Relaxed structures from a DFT study of these cases:
- the reaction RuCp2 → C10H9Ru* + H* (by C-H scission; RuCp2 = bis(cyclopentadienyl)ruthenium) at a full inhibitor layer of ethanol (bound by EtOH → C2H5O* + ½ H2; 5.7 per nm²) on bare Ru(0001)
- the reaction [C2H5O]* + RuCp2 → C5H5* + [C2H5O]Ru(C5H5) (RuCp2 = bis(cyclopentadienyl)ruthenium) at a full inhibitor layer of ethanol (bound by EtOH → C2H5O* + ½ H2; 5.7 per nm²) on bare Ru(0001)
- bis(cyclopentadienyl)ruthenium adsorbed on a full inhibitor layer of ethanol (bound by EtOH → C2H5O* + ½ H2; 5.7 per nm²), less one molecule per cell, on bare Ru(0001)
- the reaction RuCp2 → C10H9Ru* + H* (by C-H scission; RuCp2 = bis(cyclopentadienyl)ruthenium) at a full inhibitor layer of ethanol (bound by EtOH → C2H5O* + ½ H2; 5.7 per nm²), less one molecule per cell, on bare Ru(0001)
- the reaction [C2H5O]* + RuCp2 → C5H5* + [C2H5O]Ru(C5H5) (RuCp2 = bis(cyclopentadienyl)ruthenium) at a full inhibitor layer of ethanol (bound by EtOH → C2H5O* + ½ H2; 5.7 per nm²), less one molecule per cell, on bare Ru(0001)

They can include metastable forms and reference structures, such as a clean host or a free molecule. Learned potentials proposed many of the starting structures, and made any amorphous part.

A slab (C16H40O8Ru100), relaxed in r2SCAN+rVV10 with the first 50 atoms held:
164
Lattice="13.485 0 0 -6.7425 11.6784 0 0 0 25" pbc="T T F"
Ru 0 1.557 6
Ru 2.697 1.557 6
Ru 5.394 1.557 6
Ru 8.091 1.557 6
Ru 10.788 1.557 6
Ru -1.349 3.893 6
Ru 1.348 3.893 6
Ru 4.045 3.893 6
Ru 6.742 3.893 6
Ru 9.439 3.893 6
Ru -2.697 6.229 6
Ru 0 6.229 6
Ru 2.697 6.229 6
Ru 5.394 6.229 6
Ru 8.091 6.229 6
Ru -4.046 8.564 6
Ru -1.349 8.564 6
Ru 1.348 8.564 6
Ru 4.045 8.564 6
Ru 6.742 8.564 6
Ru -5.394 10.9 6
Ru -2.697 10.9 6
Ru 0 10.9 6
Ru 2.697 10.9 6
Ru 5.394 10.9 6
Ru 1.348 0.779 8.126
Ru 4.045 0.779 8.126
Ru 6.742 0.779 8.126
Ru 9.439 0.779 8.126
Ru 12.136 0.779 8.126
Ru 0 3.114 8.126
Ru 2.697 3.114 8.126
Ru 5.394 3.114 8.126
Ru 8.091 3.114 8.126
Ru 10.788 3.114 8.126
Ru -1.349 5.45 8.126
Ru 1.348 5.45 8.126
Ru 4.045 5.45 8.126
Ru 6.742 5.45 8.126
Ru 9.439 5.45 8.126
Ru -2.697 7.786 8.126
Ru 0 7.786 8.126
Ru 2.697 7.786 8.126
Ru 5.394 7.786 8.126
Ru 8.091 7.786 8.126
Ru -4.046 10.121 8.126
Ru -1.349 10.121 8.126
Ru 1.348 10.121 8.126
Ru 4.045 10.121 8.126
Ru 6.742 10.121 8.126
Ru 5.4 1.548 10.248
Ru 10.778 1.549 10.25
Ru 0.017 1.557 10.24
Ru 8.081 1.558 10.221
Ru -1.349 3.899 10.242
Ru 4.043 3.903 10.241
Ru 0.005 6.23 10.225
Ru 8.098 6.232 10.221
Ru -4.064 8.56 10.239
Ru -1.326 8.568 10.246
Ru 1.338 8.564 10.247
Ru 4.053 8.566 10.244
Ru 2.683 1.557 10.256
Ru 1.356 3.896 10.283
Ru 6.739 3.909 10.271
Ru 9.441 3.905 10.27
Ru -2.7 6.208 10.264
Ru 2.703 6.219 10.272
Ru 5.388 6.22 10.261
Ru 6.745 8.574 10.268
Ru -5.393 10.898 10.264
Ru -2.693 10.908 10.262
Ru -0.009 10.908 10.287
Ru 2.703 10.908 10.254
Ru 5.399 10.887 10.274
Ru 1.33 0.706 12.343
Ru 4.045 0.823 12.314
Ru 6.766 0.796 12.325
Ru 9.398 0.807 12.302
Ru 12.111 0.817 12.272
Ru -0.022 3.079 12.299
Ru 2.731 3.102 12.316
Ru 5.339 3.126 12.299
Ru 8.084 3.066 12.286
Ru 10.834 3.123 12.302
Ru 9.435 5.449 12.323
Ru -1.33 5.462 12.307
Ru 1.341 5.458 12.318
Ru 4.053 5.488 12.305
Ru 6.744 5.46 12.329
Ru 0.01 7.742 12.313
Ru 8.079 7.75 12.314
Ru -2.688 7.834 12.267
Ru 2.739 7.809 12.313
Ru 5.389 7.779 12.29
Ru -4.008 10.084 12.29
Ru -1.365 10.097 12.32
Ru 1.376 10.092 12.303
Ru 4.011 10.095 12.309
Ru 6.759 10.156 12.357
O 8.139 6.209 13.836
O 8.025 1.698 13.894
O -1.331 2.343 13.865
O 4.066 2.411 13.887
O -0.025 6.111 13.862
O -2.625 9.23 13.887
O 2.708 9.373 13.872
O -6.169 11.349 14.077
H -5.153 9.718 14.844
C -5.343 10.772 15.088
H -4.366 11.275 15.091
C 7.837 2.19 15.223
H 7.041 2.944 15.186
H -0.039 4.613 15.248
C -0.007 5.707 15.231
H 4.939 9.047 15.238
H 11.73 0.113 15.254
H 10.276 1.121 15.251
C 12.118 2.213 15.28
C 4.017 2.722 15.276
H 1.966 3.338 15.251
C 8.255 6.168 15.257
H -1.871 7.993 15.334
C -2.389 8.957 15.262
C 2.852 9.514 15.277
H 4.41 3.739 15.405
H 2.122 5.874 15.385
H -0.599 10.119 15.355
H 8.763 2.695 15.525
H 9.21 6.639 15.521
H 3.897 7.652 15.541
H 2.984 10.577 15.495
H 2.196 1.629 15.63
H -0.336 2.095 15.632
H 8.299 5.115 15.555
H 6.15 6.402 15.607
H 7.055 7.92 15.582
C 11.28 1.019 15.667
H -1.776 3.141 15.699
H -0.921 6.082 15.709
H 6.568 0.582 15.819
H 4.681 2.026 15.804
C 2.6 2.629 15.793
C 4.037 8.714 15.761
H -3.359 8.858 15.767
H 1.919 9.188 15.752
H -2.064 11.014 15.786
C 1.232 6.223 15.918
C 7.089 6.876 15.902
H 1.239 7.313 15.919
C -1.556 10.051 15.88
H 8.266 0.33 16.231
C 7.473 1.076 16.17
C -6.002 10.878 16.447
H 6.526 10.353 16.457
H 0.562 0.242 16.719
H 11.209 0.923 16.754
H 4.181 8.84 16.838
H 2.564 2.858 16.862
H -1.369 9.851 16.938
H 1.274 5.87 16.951
H 7.177 6.841 16.991
H 7.29 1.473 17.171
H -5.356 10.432 17.209

A slab (C16H40O8Ru100), relaxed in r2SCAN+rVV10 with the first 50 atoms held:
164
Lattice="13.485 0 0 -6.7425 11.6784 0 0 0 25" pbc="T T F"
Ru 0 1.557 6
Ru 2.697 1.557 6
Ru 5.394 1.557 6
Ru 8.091 1.557 6
Ru 10.788 1.557 6
Ru -1.349 3.893 6
Ru 1.348 3.893 6
Ru 4.045 3.893 6
Ru 6.742 3.893 6
Ru 9.439 3.893 6
Ru -2.697 6.229 6
Ru 0 6.229 6
Ru 2.697 6.229 6
Ru 5.394 6.229 6
Ru 8.091 6.229 6
Ru -4.046 8.564 6
Ru -1.349 8.564 6
Ru 1.348 8.564 6
Ru 4.045 8.564 6
Ru 6.742 8.564 6
Ru -5.394 10.9 6
Ru -2.697 10.9 6
Ru 0 10.9 6
Ru 2.697 10.9 6
Ru 5.394 10.9 6
Ru 1.348 0.779 8.126
Ru 4.045 0.779 8.126
Ru 6.742 0.779 8.126
Ru 9.439 0.779 8.126
Ru 12.136 0.779 8.126
Ru 0 3.114 8.126
Ru 2.697 3.114 8.126
Ru 5.394 3.114 8.126
Ru 8.091 3.114 8.126
Ru 10.788 3.114 8.126
Ru -1.349 5.45 8.126
Ru 1.348 5.45 8.126
Ru 4.045 5.45 8.126
Ru 6.742 5.45 8.126
Ru 9.439 5.45 8.126
Ru -2.697 7.786 8.126
Ru 0 7.786 8.126
Ru 2.697 7.786 8.126
Ru 5.394 7.786 8.126
Ru 8.091 7.786 8.126
Ru -4.046 10.121 8.126
Ru -1.349 10.121 8.126
Ru 1.348 10.121 8.126
Ru 4.045 10.121 8.126
Ru 6.742 10.121 8.126
Ru 0.019 1.552 10.246
Ru 10.78 1.554 10.249
Ru -1.35 3.909 10.242
Ru 4.058 3.885 10.243
Ru 0 6.22 10.22
Ru 4.043 8.569 10.213
Ru -5.382 10.904 10.234
Ru -0.005 10.909 10.243
Ru 2.71 10.898 10.242
Ru 2.695 1.551 10.254
Ru 5.405 1.559 10.271
Ru 8.085 1.572 10.256
Ru 1.364 3.893 10.252
Ru 6.741 3.872 10.252
Ru 9.431 3.896 10.252
Ru -2.702 6.226 10.287
Ru 2.704 6.229 10.274
Ru 5.387 6.237 10.254
Ru 8.111 6.241 10.263
Ru -4.043 8.576 10.257
Ru -1.335 8.563 10.25
Ru 1.345 8.558 10.276
Ru 6.759 8.552 10.264
Ru -2.705 10.896 10.254
Ru 5.382 10.905 10.267
Ru 1.407 0.741 12.326
Ru 9.417 0.736 12.306
Ru 4.076 0.826 12.284
Ru 6.757 0.773 12.329
Ru 12.111 0.805 12.296
Ru -0.002 3.069 12.299
Ru 2.667 3.091 12.277
Ru 10.833 3.092 12.28
Ru 8.126 3.175 12.343
Ru 1.331 5.45 12.303
Ru 4.061 5.369 12.324
Ru 9.43 5.411 12.34
Ru -1.3 5.475 12.308
Ru 6.747 5.501 12.257
Ru 0.027 7.747 12.311
Ru -2.714 7.827 12.303
Ru 2.743 7.804 12.307
Ru 5.406 7.795 12.322
Ru 8.059 7.768 12.307
Ru -1.378 10.093 12.301
Ru 4.052 10.099 12.311
Ru 6.757 10.103 12.263
Ru 1.31 10.17 12.287
Ru 5.358 3.14 12.354
Ru -4.087 10.15 12.515
O 4.094 8.608 13.841
O -1.339 2.383 13.857
O 0.056 6.091 13.89
O -2.612 9.355 13.864
O 1.342 11.614 13.869
O 8.896 4.239 14.046
O 4.854 4.369 14.044
O -4.883 11.387 14.129
H 6.652 10.557 14.245
H 3.547 2.938 14.803
H 7.18 5.191 14.762
C -6.022 11.031 14.879
C 4.026 3.888 15.102
C 8.152 4.804 15.116
H 2.293 6.521 15.131
H 9.139 6.71 15.062
H 0.253 0.276 15.248
H 9.935 1.95 15.245
H 0.604 4.638 15.221
C 0.326 5.699 15.236
H -0.446 8.774 15.15
C 11.98 2.565 15.256
H 3.221 4.61 15.276
C 4.225 8.71 15.261
C -2.452 9.501 15.272
C 1.227 11.434 15.278
H 6.175 0.907 15.432
H -1.732 3.623 15.434
H 6.025 7.547 15.37
H 11.087 0.637 15.55
H 4.547 6.601 15.527
H 4.722 9.663 15.479
H 0.733 10.474 15.459
H -2.244 10.557 15.479
H -1.644 7.553 15.58
H 8.07 9.107 15.626
H 7.653 1.843 15.665
H -0.552 2.329 15.747
C -1.349 8.591 15.739
H 3.218 8.747 15.688
H 2.237 11.381 15.699
C 10.862 1.686 15.761
H 7.928 4.002 15.833
H -0.595 5.8 15.821
C 8.942 5.908 15.785
C 1.441 6.537 15.817
C 5.02 7.545 15.801
H -3.393 9.234 15.751
C 7.173 0.886 15.879
H 1.131 7.573 15.945
C -5.738 10.075 16.014
H 9.903 5.53 16.145
H 5.661 2.995 16.175
C 4.846 3.693 16.359
H 8.385 6.322 16.631
H 6.836 9.92 16.597
H 5.273 4.641 16.69
H -4.97 10.481 16.674
H 10.72 1.814 16.837
H 1.759 6.142 16.786
H -1.13 8.746 16.799
H 5.097 7.604 16.89
H 7.079 0.769 16.962
H 4.22 3.293 17.161

A slab (C19H40O7Ru100), relaxed in r2SCAN+rVV10 with the first 50 atoms held:
166
Lattice="13.485 0 0 -6.7425 11.6784 0 0 0 27.5" pbc="T T F"
Ru 0 1.557 6
Ru 2.697 1.557 6
Ru 5.394 1.557 6
Ru 8.091 1.557 6
Ru 10.788 1.557 6
Ru -1.349 3.893 6
Ru 1.348 3.893 6
Ru 4.045 3.893 6
Ru 6.742 3.893 6
Ru 9.439 3.893 6
Ru -2.697 6.229 6
Ru 0 6.229 6
Ru 2.697 6.229 6
Ru 5.394 6.229 6
Ru 8.091 6.229 6
Ru -4.046 8.564 6
Ru -1.349 8.564 6
Ru 1.348 8.564 6
Ru 4.045 8.564 6
Ru 6.742 8.564 6
Ru -5.394 10.9 6
Ru -2.697 10.9 6
Ru 0 10.9 6
Ru 2.697 10.9 6
Ru 5.394 10.9 6
Ru 1.348 0.779 8.126
Ru 4.045 0.779 8.126
Ru 6.742 0.779 8.126
Ru 9.439 0.779 8.126
Ru 12.136 0.779 8.126
Ru 0 3.114 8.126
Ru 2.697 3.114 8.126
Ru 5.394 3.114 8.126
Ru 8.091 3.114 8.126
Ru 10.788 3.114 8.126
Ru -1.349 5.45 8.126
Ru 1.348 5.45 8.126
Ru 4.045 5.45 8.126
Ru 6.742 5.45 8.126
Ru 9.439 5.45 8.126
Ru -2.697 7.786 8.126
Ru 0 7.786 8.126
Ru 2.697 7.786 8.126
Ru 5.394 7.786 8.126
Ru 8.091 7.786 8.126
Ru -4.046 10.121 8.126
Ru -1.349 10.121 8.126
Ru 1.348 10.121 8.126
Ru 4.045 10.121 8.126
Ru 6.742 10.121 8.126
Ru 0.007 1.552 10.245
Ru 2.691 1.551 10.228
Ru 8.085 1.568 10.247
Ru 4.05 3.899 10.228
Ru 9.442 3.889 10.234
Ru 0.005 6.23 10.223
Ru -1.331 8.56 10.248
Ru -0.005 10.894 10.25
Ru 2.713 10.888 10.239
Ru 10.798 1.547 10.267
Ru 5.391 1.554 10.264
Ru -1.342 3.894 10.26
Ru 1.351 3.901 10.267
Ru 6.737 3.894 10.269
Ru -2.699 6.227 10.268
Ru 2.703 6.224 10.262
Ru 5.396 6.224 10.255
Ru 8.094 6.233 10.264
Ru -4.053 8.565 10.251
Ru 1.347 8.562 10.262
Ru 4.046 8.578 10.253
Ru 6.744 8.571 10.251
Ru -5.396 10.894 10.259
Ru -2.7 10.912 10.251
Ru 5.384 10.897 10.262
Ru 1.369 0.737 12.281
Ru 9.409 0.739 12.291
Ru 6.778 0.753 12.288
Ru 12.178 0.816 12.322
Ru -0.025 3.059 12.312
Ru 2.699 3.126 12.304
Ru 8.118 3.136 12.288
Ru 10.765 3.136 12.302
Ru 9.46 5.432 12.293
Ru -1.307 5.488 12.302
Ru 1.336 5.466 12.314
Ru 4.034 5.469 12.29
Ru 6.743 5.499 12.341
Ru -2.708 7.828 12.286
Ru 0.019 7.763 12.325
Ru 2.72 7.79 12.281
Ru 5.379 7.786 12.278
Ru 8.064 7.8 12.319
Ru -4.034 10.097 12.327
Ru -1.378 10.081 12.299
Ru 6.768 10.139 12.284
Ru 1.331 10.156 12.291
Ru 4.053 0.803 12.365
Ru 5.414 3.116 12.352
Ru 4.071 10.107 12.36
O 9.388 3.884 13.831
O 0.016 6.202 13.857
O -2.708 9.282 13.884
O 1.318 11.583 13.884
O -0.95 2.12 13.995
H 7.598 7.615 14.32
C 3.188 1.656 14.445
C 3.091 3.108 14.426
C 4.463 3.615 14.427
O 6.792 5.676 14.354
O 4.1 10.022 14.359
C 4.571 1.268 14.47
C 5.368 2.509 14.472
H 3.286 8.129 14.53
H 5.06 8.186 14.539
H 4.75 4.62 14.726
H 8.726 6.287 14.728
H 2.376 1.016 14.771
H 4.924 0.344 14.912
H 6.371 2.577 14.875
H 2.284 3.637 14.922
C 7.676 6.598 14.865
C 4.148 8.752 14.889
H -6.294 11.638 14.954
C 9.432 3.761 15.25
C 1.207 11.089 15.219
C -0.495 1.868 15.321
H -1.986 4.267 15.313
C 0.052 6.113 15.279
C -2.783 8.999 15.281
H 1.745 10.139 15.269
H -3.088 7.952 15.401
H 0.144 10.894 15.415
H 5.499 11.526 15.417
H 0.442 2.416 15.485
H 9.568 2.701 15.476
H 0.062 5.048 15.544
H 2.177 6.372 15.451
H -4.752 9.815 15.498
C 13.169 0.395 15.607
H 8.462 4.086 15.644
H -3.056 5.635 15.634
H 1.244 7.873 15.558
H -0.875 6.551 15.664
H -1.775 9.105 15.7
C 10.575 4.568 15.81
C 1.259 6.818 15.841
H -3.46 10.952 15.918
H 9.587 0.544 15.988
H -1.242 2.285 16.011
C -3.772 9.909 15.973
C 8.53 0.381 16.216
H 8.001 1.335 16.192
C 7.404 6.882 16.332
C 4.144 8.785 16.409
H 6.395 7.27 16.468
H -0.014 0.247 16.649
H 8.118 7.606 16.729
H 4.148 7.774 16.822
H 3.252 9.304 16.768
H 5.022 9.322 16.775
H 10.678 4.399 16.886
H 7.494 5.953 16.902
H 1.267 6.745 16.932
H -3.866 9.635 17.028
H 1.712 11.651 17.227

A molecule (C7H10ORu), relaxed in r2SCAN+rVV10:
19
C7H10ORu
C 2.112 0.314 -1.72
C 1.288 -0.856 -2.216
O 0.157 -1.064 -1.406
H 1.514 1.226 -1.731
H 2.991 0.462 -2.351
H 2.44 0.133 -0.695
H 0.948 -0.681 -3.244
H 1.885 -1.776 -2.219
Ru -0.779 -0.544 0.103
C -2.365 -0.213 1.548
C -1.99 1.004 0.908
C -0.598 1.239 1.171
C -0.117 0.144 1.966
C -1.216 -0.75 2.191
H -3.334 -0.682 1.494
H -2.636 1.629 0.311
H -0.021 2.088 0.836
H 0.89 0.015 2.332
H -1.169 -1.687 2.723
